Relaxed structures from a DFT study of C substituting for Si at the coincidence interface of C54 TiSi2(001) with Si-terminated 3C-SiC(111)

They can include metastable forms and reference structures, such as a clean host or a free molecule. Learned potentials proposed many of the starting structures, and made any amorphous part.

A periodic cell (CSi63Ti32), relaxed in r2SCAN:
96
Lattice="9.5577 0 0 4.7789 8.228 8.5215 4.7789 -8.228 8.5215" pbc="T T T"
Ti 5.934 -1.314 2.218
Ti 10.72 -1.314 2.218
Si 3.539 0.008 2.235
Si 8.327 0.018 2.222
Si 5.936 1.46 2.23
Si 10.724 1.46 2.235
Si 7.127 -0.594 4.344
Ti 7.117 -3.372 4.35
Ti 11.882 -3.342 4.364
Si 4.746 -2.034 4.359
Si 9.52 -2.034 4.357
Si 11.879 -0.63 4.394
Ti 4.738 0.742 4.354
Ti 9.515 0.746 4.361
Si 7.126 2.076 4.368
Si 11.908 2.069 4.359
Si 4.731 3.512 4.373
Si 9.531 3.531 4.377
Si 3.685 -4.162 6.329
Ti 5.951 -5.42 6.486
Ti 10.747 -5.366 6.519
Si 8.374 -4.035 6.477
Si 5.944 -2.648 6.487
Ti 13.101 -1.386 6.503
Ti 8.284 -1.301 6.478
Si 5.922 0.016 6.481
Si 10.698 -0.047 6.48
Si 13.1 1.44 6.482
Si 8.327 1.463 6.493
Ti 5.933 2.789 6.49
Ti 10.717 2.771 6.493
Si 8.333 4.133 6.494
Si 13.1 4.131 6.487
Si 5.938 5.579 6.493
Si 10.722 5.579 6.491
C 11.906 -3.411 7.485
Ti 7.14 -7.48 8.617
Ti 11.918 -7.47 8.609
Si 14.311 -6.156 8.631
Si 9.506 -6.147 8.618
Si 7.147 -4.699 8.616
Ti 9.589 -3.363 8.588
Ti 14.261 -3.384 8.612
Si 7.131 -2.048 8.62
Si 9.527 -0.639 8.59
Si 14.305 -0.61 8.614
Ti 7.129 0.726 8.614
Ti 11.908 0.727 8.604
Si 9.524 2.058 8.618
Si 14.293 2.068 8.616
Si 7.134 3.515 8.613
Si 11.922 3.511 8.61
Ti 9.524 4.863 8.619
Ti 14.3 4.856 8.616
Si 7.136 6.191 8.617
Si 11.918 6.191 8.616
Si 9.523 7.646 8.618
Si 14.304 7.635 8.614
Si 11.948 -1.932 8.71
Si 11.833 -4.842 8.786
Si 15.501 -4.1 10.742
Si 8.338 -2.658 10.73
Ti 15.498 -1.322 10.748
Si 8.335 0.01 10.746
Si 13.113 0.023 10.747
Si 10.727 1.46 10.748
Si 15.5 1.465 10.747
Ti 8.326 2.784 10.733
Si 10.747 4.146 10.712
Si 15.507 4.135 10.741
Ti 8.324 -5.438 10.758
Ti 13.125 -5.437 10.787
Si 10.697 -4.062 10.781
Si 13.107 -2.668 10.769
Ti 10.712 -1.32 10.762
Ti 13.121 2.804 10.758
Si 8.327 5.572 10.758
Si 13.125 5.593 10.762
Si 9.592 3.493 12.786
Ti 11.915 -3.37 12.897
Ti 16.694 -3.364 12.875
Si 9.52 -2.043 12.883
Si 14.31 -2.033 12.885
Si 11.916 -0.584 12.882
Si 16.692 -0.583 12.876
Ti 14.306 0.748 12.877
Ti 9.521 0.751 12.881
Si 11.927 2.068 12.877
Si 16.683 2.088 12.883
Si 14.319 3.567 12.906
Ti 13.11 -1.309 15.01
Ti 17.886 -1.315 15.008
Si 10.723 0.022 15.008
Si 15.499 0.027 15.007
Si 13.124 1.481 15.008
Si 17.894 1.483 15.016

A periodic cell (CSi63Ti32), relaxed in r2SCAN:
96
Lattice="9.5577 0 0 4.7789 8.228 8.5215 4.7789 -8.228 8.5215" pbc="T T T"
Ti 5.746 -1.207 1.805
Ti 10.522 -1.212 1.824
Si 3.356 0.124 1.798
Si 8.146 0.128 1.805
Si 5.75 1.588 1.792
Si 10.527 1.575 1.797
Ti 6.926 -3.254 3.909
Si 4.548 -1.917 3.937
Si 6.953 -0.486 3.944
Si 11.723 -0.465 3.942
Ti 9.342 0.844 3.939
Ti 4.562 0.86 3.925
Si 6.954 2.186 3.919
Si 11.729 2.188 3.922
Si 4.56 3.642 3.911
Si 9.338 3.636 3.922
Si 9.391 -1.949 4.027
Ti 11.646 -3.226 4.059
C 10.244 -2.689 5.775
Ti 5.746 -5.316 6.049
Ti 10.525 -5.212 6.032
Si 8.104 -3.999 6.002
Si 5.754 -2.533 6.05
Ti 5.753 2.913 6.049
Ti 10.531 2.914 6.049
Si 3.412 -3.991 6.069
Ti 8.184 -1.248 6.063
Ti 12.901 -1.227 6.06
Si 5.758 0.146 6.056
Si 10.538 0.126 6.067
Si 8.142 1.577 6.057
Si 12.922 1.58 6.052
Si 8.145 4.247 6.054
Si 12.922 4.247 6.051
Si 5.753 5.7 6.058
Si 10.536 5.698 6.055
Ti 9.419 -3.182 7.997
Ti 6.958 -7.354 8.185
Ti 11.734 -7.367 8.194
Si 9.36 -6.009 8.161
Si 14.122 -6.03 8.187
Si 6.961 -4.578 8.173
Si 11.747 -4.561 8.171
Ti 14.14 -3.243 8.19
Si 6.963 -1.911 8.171
Si 11.761 -1.912 8.216
Si 14.123 -0.474 8.178
Si 9.345 -0.441 8.183
Ti 6.946 0.868 8.189
Ti 11.727 0.863 8.181
Si 9.335 2.199 8.182
Si 14.121 2.196 8.183
Si 6.942 3.646 8.19
Si 11.719 3.646 8.177
Ti 9.326 4.986 8.194
Ti 14.115 4.979 8.197
Si 6.944 6.314 8.199
Si 11.731 6.308 8.193
Si 9.34 7.767 8.191
Si 14.119 7.755 8.194
Ti 8.144 -5.327 10.304
Ti 12.916 -5.308 10.306
Si 10.519 -3.967 10.275
Si 15.321 -3.983 10.311
Si 8.174 -2.546 10.266
Si 12.92 -2.532 10.313
Ti 10.532 -1.197 10.315
Ti 15.321 -1.206 10.309
Si 8.143 0.127 10.313
Si 12.923 0.134 10.31
Si 10.522 1.574 10.31
Si 15.305 1.583 10.317
Ti 8.134 2.905 10.316
Ti 12.907 2.906 10.296
Si 10.518 4.247 10.31
Si 15.312 4.247 10.344
Si 12.926 5.697 10.332
Si 8.118 5.685 10.354
Ti 11.723 -3.255 12.441
Ti 16.514 -3.248 12.432
Si 9.336 -1.924 12.439
Si 14.12 -1.922 12.445
Si 11.728 -0.479 12.446
Si 16.503 -0.469 12.443
Ti 9.332 0.857 12.447
Ti 14.113 0.853 12.444
Si 11.714 2.187 12.434
Si 9.328 3.629 12.441
Si 14.062 3.593 12.408
Si 16.496 2.203 12.456
Ti 12.923 -1.2 14.579
Ti 17.701 -1.196 14.576
Si 10.532 0.136 14.58
Si 15.312 0.159 14.577
Si 12.92 1.582 14.569
Si 17.694 1.587 14.58

A periodic cell (CSi63Ti32), relaxed in r2SCAN:
96
Lattice="9.5577 0 0 4.7789 8.228 8.5215 4.7789 -8.228 8.5215" pbc="T T T"
Ti 1.44 -1.301 2.411
Ti 6.209 -1.312 2.417
Si 3.831 0.022 2.415
Si 8.61 0.029 2.418
Si 1.449 1.47 2.42
Si 6.223 1.478 2.413
Ti 7.39 -3.349 4.54
Si 9.771 -2.018 4.511
Si 2.625 -0.546 4.547
Ti 5.027 0.763 4.542
Ti 9.804 0.758 4.549
Si 2.64 2.093 4.546
Si 7.411 2.09 4.544
Si 5.029 3.541 4.539
Si 5.011 -2.016 4.556
Si 7.405 -0.58 4.551
Si 9.81 3.541 4.552
Ti 12.11 -3.286 4.736
Ti 6.227 -5.421 6.677
Ti 11.005 -5.316 6.695
Si 3.872 -4.104 6.726
Si 8.562 -4.096 6.659
Si 6.219 -2.638 6.68
Ti 3.788 -1.353 6.664
Ti 8.632 -1.334 6.666
Si 6.217 0.04 6.672
Si 10.994 0.022 6.661
Si 3.83 1.471 6.673
Si 8.606 1.476 6.677
Ti 6.219 2.808 6.676
Ti 10.998 2.81 6.677
Si 3.83 4.141 6.674
Si 8.611 4.143 6.676
Si 6.219 5.596 6.671
Si 10.994 5.593 6.674
C 11.275 -2.789 6.954
Ti 9.884 -3.331 8.671
Si 12.139 -2.053 8.7
Ti 7.42 -7.475 8.806
Ti 12.197 -7.479 8.808
Si 5.039 -6.145 8.815
Si 9.815 -6.128 8.793
Si 7.422 -4.704 8.809
Si 12.247 -4.738 8.842
Ti 5.047 -3.358 8.822
Si 7.427 -2.021 8.791
Si 5.017 -0.591 8.785
Si 9.806 -0.568 8.788
Ti 12.188 0.739 8.791
Ti 7.411 0.755 8.806
Si 5.02 2.08 8.808
Si 9.802 2.083 8.805
Si 7.411 3.537 8.818
Si 12.191 3.532 8.807
Ti 5.029 4.868 8.812
Ti 9.796 4.875 8.82
Si 7.416 6.198 8.809
Si 12.191 6.2 8.802
Si 5.021 7.643 8.804
Si 9.804 7.653 8.807
Ti 8.617 -5.429 10.931
Si 6.235 -4.085 10.939
Si 10.998 -4.086 10.905
Si 8.632 -2.647 10.896
Si 13.381 -2.636 10.918
Ti 6.227 -1.31 10.92
Ti 11.008 -1.317 10.901
Si 8.619 0.018 10.93
Si 13.386 0.024 10.923
Si 6.221 1.484 10.938
Si 11.003 1.47 10.932
Ti 8.607 2.796 10.944
Ti 13.393 2.816 10.942
Si 10.989 4.139 10.938
Si 13.388 5.591 10.938
Ti 13.401 -5.427 10.952
Si 6.234 4.155 10.974
Si 8.575 5.576 10.985
Si 9.81 -2.019 13.049
Ti 12.194 -3.354 13.055
Ti 7.426 -3.346 13.058
Si 14.579 -2.023 13.055
Si 7.41 -0.565 13.058
Si 12.187 -0.577 13.056
Ti 9.794 0.768 13.066
Ti 14.576 0.755 13.058
Si 7.393 2.112 13.088
Si 12.188 2.093 13.062
Si 9.789 3.545 13.077
Si 14.561 3.561 13.08
Ti 8.607 -1.306 15.189
Ti 13.387 -1.3 15.192
Si 11 0.031 15.191
Si 15.778 0.054 15.194
Si 8.61 1.478 15.204
Si 13.394 1.483 15.193

A periodic cell (CSi63Ti32), relaxed in r2SCAN:
96
Lattice="9.5577 0 0 4.7789 8.228 8.5215 4.7789 -8.228 8.5215" pbc="T T T"
Ti 5.956 -1.997 2.122
Ti 10.731 -1.999 2.128
Si 3.576 -0.659 2.099
Si 8.355 -0.66 2.121
Si 5.959 0.796 2.108
Si 10.736 0.783 2.11
Ti 7.149 -4.037 4.236
Si 4.754 -2.71 4.249
Si 2.394 -1.205 4.216
Ti 4.77 0.072 4.238
Si 7.161 1.393 4.241
Si 11.931 1.403 4.24
Si 4.764 2.845 4.234
Si 9.542 2.844 4.243
Si 9.597 -2.757 4.329
Si 7.167 -1.272 4.258
Ti 9.554 0.057 4.254
Ti 11.871 -3.99 4.357
C 10.591 -3.108 6.115
Si 8.316 -4.792 6.347
Ti 5.956 -6.108 6.367
Ti 10.733 -6.029 6.361
Si 3.61 -4.803 6.381
Si 5.953 -3.327 6.369
Ti 13.072 -2.055 6.364
Ti 8.384 -2.046 6.381
Si 10.732 -0.923 6.378
Si 5.955 -0.655 6.367
Si 8.356 0.764 6.375
Si 13.109 0.763 6.366
Ti 5.955 2.112 6.369
Ti 10.734 2.116 6.367
Si 8.347 3.45 6.374
Si 13.124 3.448 6.37
Si 5.956 4.901 6.376
Si 10.737 4.907 6.374
Ti 9.6 -3.981 8.377
Ti 7.16 -8.152 8.499
Ti 11.935 -8.16 8.507
Si 9.559 -6.809 8.485
Si 14.325 -6.823 8.503
Si 7.159 -5.374 8.497
Si 11.938 -5.354 8.493
Ti 4.774 -4.037 8.506
Si 7.16 -2.71 8.495
Si 11.966 -2.728 8.546
Si 14.314 -1.272 8.484
Si 9.515 -1.208 8.523
Ti 7.142 0.072 8.503
Ti 11.914 0.052 8.489
Si 9.54 1.399 8.498
Si 14.312 1.395 8.497
Si 7.145 2.845 8.507
Si 11.921 2.844 8.496
Ti 9.534 4.185 8.509
Ti 14.319 4.183 8.51
Si 7.15 5.518 8.512
Si 11.934 5.511 8.509
Si 9.548 6.966 8.503
Si 14.324 6.959 8.506
Ti 8.35 -6.112 10.622
Ti 13.124 -6.103 10.627
Si 5.961 -4.771 10.631
Si 10.725 -4.761 10.607
Si 8.365 -3.338 10.596
Si 13.128 -3.325 10.639
Ti 5.959 -1.995 10.624
Ti 10.731 -1.992 10.632
Si 8.332 -0.657 10.639
Si 13.122 -0.653 10.619
Si 10.729 0.781 10.628
Si 15.509 0.794 10.632
Ti 8.341 2.116 10.635
Ti 13.117 2.118 10.62
Si 10.732 3.459 10.631
Si 13.129 4.91 10.639
Si 15.523 3.461 10.656
Si 8.33 4.893 10.662
Si 14.293 2.828 12.738
Ti 7.156 -4.044 12.756
Ti 11.928 -4.047 12.763
Si 9.54 -2.715 12.757
Si 14.324 -2.715 12.763
Si 11.931 -1.272 12.76
Si 16.703 -1.264 12.762
Ti 9.536 0.067 12.763
Ti 14.318 0.066 12.761
Si 11.926 1.402 12.754
Si 16.699 1.414 12.77
Si 9.541 2.841 12.759
Ti 13.126 -1.994 14.893
Ti 17.903 -1.994 14.892
Si 10.737 -0.657 14.892
Si 15.517 -0.646 14.892
Si 13.128 0.787 14.886
Si 17.898 0.79 14.896

A periodic cell (C29Si69Ti21), relaxed in r2SCAN with the first 23 atoms held:
119
Lattice="7.1153 4.1324 0 -7.1577 4.1324 0 -0.29 -1.2874 25.1803" pbc="T T T"
Si -1.06 2.913 21.237
Si 0.956 5.28 21.221
Si -0.024 -0.039 21.256
Si 2.013 2.316 21.264
Si -4.133 3.515 21.3
Si 4.022 4.667 21.301
Si -2.12 5.855 21.264
C 3.356 1.147 21.791
C 0.277 1.771 21.862
C -2.76 2.281 21.937
C -5.852 2.922 21.937
C 5.426 3.492 21.93
C 2.333 4.121 21.936
C -0.731 4.649 21.858
Ti -1.344 1.059 23.666
Si -1.376 4.418 23.725
Si 1.046 -0.406 23.824
Si 0.933 2.021 23.757
Si 5.71 2.688 23.832
Si -3.173 2.805 23.844
Si 2.775 3.618 23.831
Ti 0.907 5.341 23.764
Ti 3.352 1.139 23.972
Ti 0.019 4.473 0.631
Si -2.367 2.981 0.746
Ti 4.713 4.496 0.748
Si 0.087 1.74 0.791
Ti -4.648 4.453 0.761
Si 2.441 5.941 0.773
Si -0.032 7.219 0.81
Si 2.354 3.061 0.899
Si -2.309 5.912 0.91
Ti -0.015 0.345 2.942
Si -2.345 1.729 2.942
Si 2.375 1.711 2.94
Si -4.835 3.086 2.935
Si -0.081 3.09 2.871
Si 4.704 3.115 2.946
Ti -2.414 4.442 2.921
Ti 2.331 4.506 2.948
Si -0.007 5.859 2.897
Ti 1.126 2.407 5.036
Si -1.267 0.996 5.059
Ti -3.615 2.398 5.077
Si -5.962 3.778 5.073
Si -1.201 3.828 5.054
Si 3.528 3.795 5.084
Si -3.659 5.137 5.057
Si 1.068 5.144 5.088
Ti -1.261 6.536 5.075
Si 1.058 0.992 7.147
Ti -1.308 2.408 7.15
Ti 3.449 2.397 7.204
Si -3.696 3.79 7.194
Si 1.114 3.783 7.186
Si 5.829 3.811 7.249
Si 3.428 5.131 7.232
Si -1.386 5.162 7.222
Ti 1.038 6.534 7.275
Si -0.054 1.795 9.18
Si -2.475 3.166 9.239
Ti -4.943 4.423 9.342
Ti -0.144 4.421 9.34
Si 2.178 5.701 9.346
Si 2.177 2.989 9.358
Si -2.561 5.941 9.384
Ti 4.595 4.515 9.456
Si -0.241 7.205 9.451
Si -3.574 2.304 11.145
Si 0.328 0.539 11.195
Si 2.64 1.707 11.419
Si -0.206 2.997 11.434
Ti -2.438 4.454 11.425
Si 0.113 5.597 11.543
Ti 5.361 3.031 11.643
Ti 2.184 4.206 11.593
C 4.19 4.784 11.76
Si -3.928 3.555 13.638
Si 4.154 4.729 13.642
Si 0.087 -0.044 13.653
Si 2.093 2.273 13.738
Si -0.971 2.943 13.726
Si 0.986 5.301 13.755
Si -2.058 5.738 13.75
C 5.473 3.475 14.225
C 2.42 4.104 14.235
C 0.377 1.719 14.333
C -5.694 2.936 14.268
C -2.653 2.312 14.357
C -0.65 4.669 14.441
C -3.741 5.275 14.465
Si 0.361 1.716 16.233
Si -2.695 2.314 16.232
Si -5.743 2.926 16.199
Si 5.45 3.49 16.184
Si 2.39 4.091 16.195
Si -0.677 4.674 16.284
Si -3.747 5.267 16.296
C -1.342 1.121 16.838
C -4.405 1.722 16.831
C 3.751 2.926 16.842
C 0.696 3.492 16.847
C -0.34 6.465 16.829
C 1.712 0.542 16.881
C -2.382 4.081 16.888
Si -1.367 1.127 18.739
Si -4.419 1.724 18.74
Si 3.729 2.918 18.746
Si 0.665 3.488 18.738
Si -0.374 6.467 18.731
Si 1.697 0.545 18.767
Si -2.408 4.085 18.765
C -0.005 -0.037 19.372
C 2.019 2.333 19.362
C -1.051 2.898 19.351
C -4.108 3.477 19.387
C 4.053 4.676 19.39
C 0.988 5.271 19.351
C -2.063 5.871 19.357

A periodic cell (C29Si69Ti21), relaxed in r2SCAN with the first 23 atoms held:
119
Lattice="7.1153 4.1324 0 -7.1577 4.1324 0 -0.29 -1.2874 25.1803" pbc="T T T"
Si -1.06 2.913 21.237
Si 0.956 5.28 21.221
Si -0.024 -0.039 21.256
Si 2.013 2.316 21.264
Si -4.133 3.515 21.3
Si 4.022 4.667 21.301
Si -2.12 5.855 21.264
C 3.356 1.147 21.791
C 0.277 1.771 21.862
C -2.76 2.281 21.937
C -5.852 2.922 21.937
C 5.426 3.492 21.93
C 2.333 4.121 21.936
C -0.731 4.649 21.858
Ti -1.344 1.059 23.666
Si -1.376 4.418 23.725
Si 1.046 -0.406 23.824
Si 0.933 2.021 23.757
Si 5.71 2.688 23.832
Si -3.173 2.805 23.844
Si 2.775 3.618 23.831
Ti 0.907 5.341 23.764
Ti 3.352 1.139 23.972
Ti 0.08 4.53 0.609
Si -2.302 3.034 0.731
Ti -4.591 4.501 0.732
Ti 4.758 4.545 0.719
Si 2.493 5.997 0.741
Si 0.129 1.789 0.76
Si 0.021 7.269 0.784
Si 2.406 3.107 0.879
Si -2.256 5.956 0.876
Si 0.046 3.159 2.841
Si 0.113 5.913 2.846
Ti 0.103 0.406 2.893
Si -2.228 1.778 2.889
Si 2.489 1.768 2.901
Si -4.726 3.157 2.898
Si 4.82 3.181 2.895
Ti -2.298 4.506 2.881
Ti 2.447 4.569 2.895
Si -1.109 1.104 4.996
Ti -3.456 2.521 4.995
Ti 1.286 2.512 4.999
Si -5.812 3.893 5.021
Si -1.052 3.932 4.989
Si 3.682 3.9 5.006
Si -3.493 5.258 5.005
Si 1.246 5.251 5.028
Ti -1.095 6.644 4.985
Si 1.272 1.123 7.135
Ti -1.07 2.525 7.07
Ti 3.665 2.526 7.137
Si -3.452 3.927 7.116
Si 1.304 3.899 7.127
Si 6.087 3.905 7.115
Si -1.171 5.283 7.121
Si 3.622 5.271 7.091
Ti 1.225 6.654 7.184
Si 0.142 1.783 9.229
Si -2.278 3.192 9.155
Ti 4.839 4.626 9.168
Ti 0.122 4.694 9.197
Si 2.493 3.235 9.309
Ti -4.606 4.638 9.288
Si 2.536 6.019 9.252
Si -2.248 6.116 9.296
Si 0.027 7.541 9.448
Si 0.346 3.249 11.153
Si -2.318 1.793 11.266
Ti -2.112 4.537 11.26
Si 2.942 2.056 11.41
Si -4.407 3.136 11.422
Ti 2.531 4.612 11.474
Si 0.336 5.991 11.464
Ti 5.369 3.272 11.71
C -1.131 2.895 12.123
Si -0.007 -0.121 13.683
Si 2.038 2.23 13.7
Si 4.051 4.679 13.738
Si -2.104 5.732 13.747
Si -4.137 3.442 13.787
Si 0.929 5.255 13.77
Si -1.048 2.858 13.888
C 5.382 3.424 14.292
C 2.329 4.048 14.289
C 0.336 1.657 14.363
C -2.762 2.278 14.439
C -5.826 2.861 14.42
C -0.718 4.628 14.449
C -3.797 5.205 14.42
Si 5.39 3.457 16.218
Si 2.329 4.058 16.23
Si 0.328 1.671 16.254
Si -2.768 2.282 16.293
Si -5.823 2.877 16.282
Si -0.73 4.652 16.3
Si -3.794 5.23 16.283
C 1.675 0.508 16.908
C -1.389 1.091 16.858
C -4.462 1.683 16.889
C 3.694 2.886 16.856
C 0.639 3.461 16.868
C -2.433 4.058 16.906
C -0.409 6.43 16.883
Si 1.675 0.53 18.782
Si -1.394 1.109 18.752
Si -4.45 1.701 18.77
Si 3.695 2.895 18.756
Si 0.631 3.47 18.75
Si -2.44 4.072 18.778
Si -0.412 6.447 18.759
C -0.028 -0.051 19.382
C 1.991 2.32 19.373
C -1.08 2.883 19.36
C -4.132 3.46 19.401
C 4.03 4.655 19.401
C 0.958 5.254 19.367
C -2.094 5.856 19.374

A periodic cell (C29Si69Ti21), relaxed in r2SCAN with the first 23 atoms held:
119
Lattice="7.1153 4.1324 0 -7.1577 4.1324 0 -0.29 -1.2874 25.1803" pbc="T T T"
Si -1.06 2.913 21.237
Si 0.956 5.28 21.221
Si -0.024 -0.039 21.256
Si 2.013 2.316 21.264
Si -4.133 3.515 21.3
Si 4.022 4.667 21.301
Si -2.12 5.855 21.264
C 3.356 1.147 21.791
C 0.277 1.771 21.862
C -2.76 2.281 21.937
C -5.852 2.922 21.937
C 5.426 3.492 21.93
C 2.333 4.121 21.936
C -0.731 4.649 21.858
Ti -1.344 1.059 23.666
Si -1.376 4.418 23.725
Si 1.046 -0.406 23.824
Si 0.933 2.021 23.757
Si 5.71 2.688 23.832
Si -3.173 2.805 23.844
Si 2.775 3.618 23.831
Ti 0.907 5.341 23.764
Ti 3.352 1.139 23.972
Ti 0.034 4.446 0.629
Si -2.351 2.962 0.745
Ti 4.726 4.469 0.749
Si 0.105 1.708 0.792
Ti -4.633 4.425 0.753
Si 2.458 5.921 0.772
Si -0.017 7.188 0.81
Si 2.369 3.028 0.901
Si -2.29 5.878 0.906
Ti 0.067 0.298 2.946
Si -2.269 1.682 2.937
Si 2.453 1.667 2.94
Si -4.765 3.047 2.939
Si 0.001 3.047 2.878
Si 4.776 3.077 2.943
Ti -2.334 4.401 2.929
Ti 2.409 4.465 2.944
Si 0.077 5.813 2.888
Ti 1.21 2.324 5.05
Ti -1.179 6.437 5.047
Si -1.188 0.92 5.056
Ti -3.532 2.328 5.066
Si -5.883 3.693 5.094
Si -1.118 3.732 5.064
Si 3.612 3.722 5.077
Si -3.578 5.069 5.068
Si 1.153 5.064 5.093
Si 1.216 0.896 7.201
Ti -1.161 2.298 7.175
Ti 3.609 2.323 7.221
Si -3.548 3.721 7.208
Si 1.239 3.704 7.19
Si 6.026 3.695 7.164
Si -1.236 5.044 7.211
Si 3.513 5.069 7.202
Ti 1.178 6.437 7.307
Ti 4.745 4.306 9.237
Si 0.109 1.602 9.266
Si -2.44 2.903 9.255
Ti -0.022 4.264 9.348
Si 2.308 2.927 9.383
Ti -4.719 4.334 9.429
Si -2.356 5.795 9.421
Si 2.405 5.677 9.505
Si -0.09 7.168 9.504
Si -2.78 1.554 11.28
Si 0.747 0.366 11.384
Si 3.171 1.946 11.444
Ti -2.342 4.184 11.388
Si 0.034 2.882 11.472
Si 0.122 5.544 11.492
Ti 5.463 3.202 11.723
Ti 2.302 4.205 11.717
C -4.548 4.302 11.833
Si -4.173 3.649 13.632
Si 0.008 0.001 13.731
Si 2.029 2.382 13.707
Si -1.025 2.996 13.703
Si 4.067 4.793 13.662
Si -2.107 5.794 13.737
Si 0.924 5.366 13.756
C 5.396 3.526 14.245
C 0.323 1.772 14.334
C -2.76 2.425 14.291
C 2.344 4.181 14.268
C -5.801 2.974 14.35
C -0.708 4.719 14.435
C -3.809 5.338 14.419
Si 0.318 1.762 16.235
Si -2.757 2.377 16.209
Si -5.803 2.956 16.243
Si 5.396 3.529 16.192
Si 2.342 4.138 16.204
Si -0.724 4.716 16.283
Si -3.793 5.316 16.268
C -1.396 1.17 16.817
C -4.445 1.763 16.843
C 3.703 2.963 16.84
C -0.394 6.5 16.849
C 1.672 0.584 16.88
C 0.651 3.533 16.851
C -2.431 4.129 16.877
Si -1.398 1.155 18.731
Si -4.441 1.747 18.746
Si 3.701 2.939 18.746
Si 0.638 3.513 18.741
Si -0.405 6.489 18.741
Si 1.674 0.572 18.766
Si -2.438 4.111 18.76
C -1.076 2.92 19.348
C -0.03 -0.013 19.367
C 1.996 2.355 19.363
C -4.13 3.498 19.387
C 4.032 4.694 19.389
C 0.966 5.292 19.353
C -2.088 5.89 19.359

A periodic cell (C29Si69Ti21), relaxed in r2SCAN with the first 23 atoms held:
119
Lattice="7.1153 4.1324 0 -7.1577 4.1324 0 -0.29 -1.2874 25.1803" pbc="T T T"
Si -1.06 2.913 21.237
Si 0.956 5.28 21.221
Si -0.024 -0.039 21.256
Si 2.013 2.316 21.264
Si -4.133 3.515 21.3
Si 4.022 4.667 21.301
Si -2.12 5.855 21.264
C 3.356 1.147 21.791
C 0.277 1.771 21.862
C -2.76 2.281 21.937
C -5.852 2.922 21.937
C 5.426 3.492 21.93
C 2.333 4.121 21.936
C -0.731 4.649 21.858
Ti -1.344 1.059 23.666
Si -1.376 4.418 23.725
Si 1.046 -0.406 23.824
Si 0.933 2.021 23.757
Si 5.71 2.688 23.832
Si -3.173 2.805 23.844
Si 2.775 3.618 23.831
Ti 0.907 5.341 23.764
Ti 3.352 1.139 23.972
Ti 0.061 4.505 0.612
Si -2.323 3.013 0.735
Ti -4.607 4.482 0.734
Ti 4.741 4.524 0.726
Si 2.476 5.976 0.746
Si 0.113 1.769 0.765
Si 0.006 7.246 0.786
Si 2.39 3.084 0.88
Si -2.271 5.935 0.884
Si 0.009 3.125 2.848
Si 0.075 5.885 2.848
Ti 0.066 0.38 2.894
Si 2.452 1.744 2.909
Si -2.255 1.753 2.902
Si -4.745 3.125 2.891
Si 4.779 3.154 2.904
Ti -2.33 4.479 2.894
Ti 2.416 4.541 2.899
Si -1.149 1.035 5.021
Ti -3.5 2.481 5.01
Ti 1.237 2.46 5.013
Si -5.869 3.818 4.993
Si -1.096 3.889 5.012
Si 3.638 3.863 5.028
Si -3.544 5.215 5.027
Si 1.192 5.206 5.022
Ti -1.152 6.589 4.992
Si 1.264 0.963 7.1
Ti -1.145 2.488 7.078
Si 6.04 3.845 7.131
Si -3.489 3.889 7.134
Si 1.268 3.896 7.125
Si 3.549 5.236 7.123
Ti 3.616 2.485 7.166
Si -1.175 5.269 7.193
Ti 1.193 6.595 7.169
Si 0.285 1.921 8.991
Si -2.351 3.141 9.207
Ti 4.762 4.606 9.207
Si 2.407 3.189 9.346
Ti 0.063 4.491 9.306
Ti -4.599 4.614 9.308
Si -2.17 6.146 9.316
Si 2.344 6.032 9.383
Si -0.219 0.849 10.885
Si -2.533 1.77 11.341
Ti -2.224 4.548 11.315
Si 2.966 2.017 11.383
Si 0.025 3.134 11.464
Si -4.75 3.186 11.551
Ti 2.402 4.474 11.627
Si 0.179 5.782 11.574
Ti 5.24 3.254 11.737
C -6.734 3.585 11.908
Si 0.104 -0.122 13.74
Si 2.065 2.28 13.675
Si -1 2.943 13.699
Si 4.087 4.72 13.704
Si -4.105 3.471 13.812
Si 0.933 5.286 13.834
Si -2.092 5.735 13.757
C 0.349 1.685 14.29
C 5.443 3.456 14.257
C 2.358 4.089 14.283
C -2.701 2.324 14.375
C -3.79 5.244 14.432
C -5.779 2.871 14.494
C -0.71 4.647 14.471
Si 0.334 1.703 16.221
Si 5.414 3.477 16.206
Si 2.351 4.08 16.224
Si -2.729 2.308 16.261
Si -5.796 2.89 16.327
Si -0.724 4.66 16.31
Si -3.785 5.255 16.288
C -1.37 1.113 16.841
C 3.715 2.909 16.847
C 1.681 0.537 16.905
C -4.426 1.698 16.885
C 0.657 3.476 16.857
C -2.425 4.074 16.905
C -0.396 6.442 16.889
Si -1.383 1.122 18.744
Si 0.642 3.479 18.746
Si 1.679 0.547 18.782
Si -4.431 1.709 18.769
Si 3.708 2.908 18.754
Si -2.435 4.08 18.778
Si -0.406 6.455 18.763
C -0.022 -0.042 19.38
C 2.001 2.332 19.371
C -1.071 2.893 19.356
C -4.127 3.47 19.398
C 4.044 4.664 19.399
C 0.969 5.262 19.361
C -2.088 5.862 19.373
